Relaxed point defects in GdCsO2 (P63/mmc)

Each is one defect in a periodic cell, named by the atoms that it adds and removes. Nearby atoms may have rearranged, and its site needn't be the most stable one. Unless it was free, the lattice is the bulk crystal's, which may come from another functional.

One interstitial O atom (Cs8Gd8O17), relaxed in r2SCAN with the lattice free:
33
Lattice="0.1993 6.0881 13.7651 3.7817 12.2919 13.7648 0.3339 24.6212 27.4084" pbc="T T T"
O 0.143 4.072 7.971
Gd 1.755 9.344 13.518
O 1.836 11.297 14.71
Cs 0.342 10.161 17.007
Cs 2.292 13.171 17.35
O 0.367 14.28 19.421
O 2.142 17.395 19.415
Gd 0.357 12.213 20.579
Gd 2.153 15.327 20.578
Gd 0.332 18.438 20.554
O 2.136 13.264 21.733
O 0.333 16.375 21.686
Cs 3.869 20.522 23.945
Cs 2.09 17.437 23.963
O 3.775 22.655 26.25
O 2.003 19.541 26.287
Gd 2.03 21.592 27.417
Gd 3.857 18.471 27.46
O 3.886 20.591 28.475
O 2.011 23.672 28.526
O 1 20.12 29.128
Cs 0.529 22.431 30.89
Cs 2.346 25.577 30.892
O 0.546 26.595 33.148
O 2.327 29.684 33.149
Gd 2.311 27.636 34.289
O 2.317 25.56 35.458
Cs 2.251 29.738 37.735
Cs 4.046 32.839 37.717
O 2.21 31.791 39.92
O 4.035 34.95 39.92
Gd 4.021 30.786 41.183
O 3.68 33.048 42.208
